Relaxed structures: P-4m2 Ga2AsP(001) [zincblende (100)] on Fm-3m BaO(100)

2 cells of Ga2AsP(001) on 2 of BaO(100), with [110] along [001]; the film is strained by −0.3% and −0.3% in the plane and +0.4% along its normal. The learned potential PET-MAD placed the film on the substrate, for up to three pairs of terminations. DFT then relaxed up to 6 Å on each side of the interface, with the rest of the substrate held and the rest of the film rigid, and the same atoms of each slab alone.

The interface (8 As, 14 Ba, 16 Ga, 14 O and 8 P atoms), relaxed in r2SCAN+rVV10:
60
Lattice="3.9007 3.9007 0 -3.9007 3.9007 0 0 0 53.76" pbc="T T F"
Ba -0.001 3.9 7.251
Ba 3.9 3.9 7.251
O -1.955 5.843 7.389
O 1.946 5.843 7.389
O -0.007 3.905 9.923
O 3.893 3.905 9.923
Ba -1.947 1.954 9.981
Ba 1.953 1.954 9.981
Ba 0 0 12.761
O -1.95 1.95 12.761
O 1.95 1.95 12.761
Ba 0 3.901 12.761
O 0 0 15.519
Ba -1.95 1.95 15.519
Ba 1.95 1.95 15.519
O 0 3.901 15.519
Ba 0 0 18.277
O -1.95 1.95 18.277
O 1.95 1.95 18.277
Ba 0 3.901 18.277
Ba -1.95 5.824 21.045
Ba 1.951 5.84 21.01
O 0.063 3.873 21.085
O 3.837 3.872 21.084
O -1.95 2.29 23.444
Ba -0.016 3.868 23.869
Ba 0.018 7.768 23.87
O 1.95 1.953 24.084
Ga -1.951 5.815 25.989
P -0.188 1.885 26.728
P 0.188 5.786 26.728
Ga -0.005 3.837 28.13
Ga 0.004 7.738 28.13
As -1.951 3.838 29.575
As 1.95 3.831 29.568
Ga -1.951 5.787 31.011
Ga 1.95 5.783 31.006
P -0.001 1.885 32.352
P -0.001 5.785 32.352
Ga -0.001 3.835 33.698
Ga -0.001 7.736 33.698
As -1.951 3.835 35.143
As 1.95 3.835 35.143
Ga -1.951 5.785 36.588
Ga 1.95 5.785 36.588
P -0.001 1.885 37.934
P -0.001 5.785 37.934
Ga -0.001 3.835 39.281
Ga -0.001 7.736 39.281
As -1.951 3.835 40.726
As 1.95 3.835 40.726
Ga -1.951 5.785 42.17
Ga 1.95 5.785 42.17
P -0.009 1.881 43.508
P 0.007 5.782 43.509
Ga -0.004 3.831 44.887
Ga -0.005 7.734 44.886
As 1.946 3.51 46.418
As -1.955 4.161 46.42
Ga 1.944 5.785 46.526

The strained slab of P-4m2 Ga2AsP(001) [zincblende (100)] alone (8 As, 16 Ga and 8 P atoms), relaxed in r2SCAN+rVV10:
32
Lattice="3.9007 3.9007 0 -3.9007 3.9007 0 0 0 33.6" pbc="T T F"
Ga -1.952 5.78 6.761
P -0.231 1.88 6.932
P 0.228 5.78 6.932
Ga -0.002 3.83 8.366
Ga -0.002 7.731 8.366
As -1.952 3.826 9.826
As 1.948 3.833 9.826
Ga -1.952 5.78 11.262
Ga 1.948 5.78 11.267
P -0.002 1.877 12.607
P -0.002 5.778 12.607
Ga -0.002 3.828 13.953
Ga -0.002 7.728 13.953
As -1.952 3.828 15.398
As 1.948 3.827 15.398
Ga -1.952 5.778 16.843
Ga 1.948 5.778 16.843
P -0.002 1.877 18.189
P -0.002 5.778 18.189
Ga -0.002 3.828 19.536
Ga -0.002 7.728 19.536
As -1.952 3.828 20.981
As 1.948 3.827 20.981
Ga -1.952 5.778 22.425
Ga 1.948 5.778 22.425
P -0.01 1.874 23.764
P 0.005 5.774 23.764
Ga -0.005 3.824 25.142
Ga -0.006 7.726 25.141
As 1.945 3.502 26.673
As -1.956 4.153 26.675
Ga 1.942 5.778 26.781

The interface (8 As, 14 Ba, 16 Ga, 14 O and 8 P atoms), relaxed in r2SCAN+rVV10:
60
Lattice="3.9007 3.9007 0 -3.9007 3.9007 0 0 0 53.76" pbc="T T F"
Ba -0.001 3.9 7.226
Ba 3.9 3.9 7.226
O -1.955 5.843 7.364
O 1.946 5.843 7.364
O -0.007 3.905 9.898
O 3.893 3.905 9.898
Ba -1.947 1.954 9.956
Ba 1.953 1.954 9.956
Ba 0 0 12.736
O -1.95 1.95 12.736
O 1.95 1.95 12.736
Ba 0 3.901 12.736
O 0 0 15.494
Ba -1.95 1.95 15.494
Ba 1.95 1.95 15.494
O 0 3.901 15.494
Ba 0 0 18.253
O -1.95 1.95 18.253
O 1.95 1.95 18.253
Ba 0 3.901 18.253
Ba -1.95 5.822 21.02
Ba 1.95 5.837 20.987
O 0.056 3.874 21.058
O 3.84 3.869 21.06
O -1.949 2.268 23.426
Ba -0.017 3.862 23.846
Ba 0.018 7.762 23.846
O -1.95 5.847 24.07
Ga -1.95 5.811 25.986
As -0.275 1.877 26.759
As 0.275 5.778 26.759
Ga -0.005 3.83 28.262
Ga 0.005 7.731 28.262
P -1.95 3.838 29.61
P 1.95 3.816 29.602
Ga 1.95 5.775 30.939
Ga -1.95 5.779 30.953
As 0 1.876 32.384
As 0 5.776 32.384
Ga 0 3.826 33.828
Ga 0 7.727 33.828
P -1.95 3.826 35.175
P 1.95 3.826 35.175
Ga -1.95 5.776 36.522
Ga 1.95 5.776 36.522
As 0 1.876 37.966
As 0 5.776 37.966
Ga 0 3.826 39.411
Ga 0 7.727 39.411
P -1.95 3.826 40.758
P 1.95 3.826 40.758
Ga -1.95 5.776 42.105
Ga 1.95 5.776 42.105
As 0.001 1.875 43.535
As -0.002 5.775 43.535
Ga -0.003 3.826 45.003
Ga -0.003 7.725 45.002
P 1.949 3.596 46.434
P -1.953 4.058 46.434
Ga 1.949 5.777 46.543

The strained slab of P-4m2 Ga2AsP(001) [zincblende (100)] alone (8 As, 16 Ga and 8 P atoms), relaxed in r2SCAN+rVV10:
32
Lattice="3.9007 3.9007 0 -3.9007 3.9007 0 0 0 33.6" pbc="T T F"
Ga -1.948 5.767 6.77
As -0.32 1.867 6.937
As 0.325 5.767 6.937
Ga 0.002 3.817 8.478
Ga 0.001 7.717 8.478
P -1.949 3.823 9.841
P 1.952 3.808 9.841
Ga -1.95 5.766 11.186
Ga 1.95 5.766 11.177
As 0 1.864 12.62
As 0 5.764 12.62
Ga 0 3.814 14.064
Ga 0 7.715 14.064
P -1.95 3.814 15.411
P 1.95 3.814 15.411
Ga -1.95 5.764 16.758
Ga 1.95 5.764 16.758
As 0 1.864 18.202
As 0 5.764 18.202
Ga 0 3.814 19.647
Ga 0 7.715 19.647
P -1.95 3.814 20.994
P 1.95 3.814 20.994
Ga -1.95 5.764 22.34
Ga 1.95 5.764 22.34
As 0.001 1.863 23.771
As -0.002 5.763 23.77
Ga -0.003 3.814 25.239
Ga -0.003 7.713 25.237
P 1.95 3.584 26.669
P -1.953 4.046 26.67
Ga 1.949 5.765 26.778
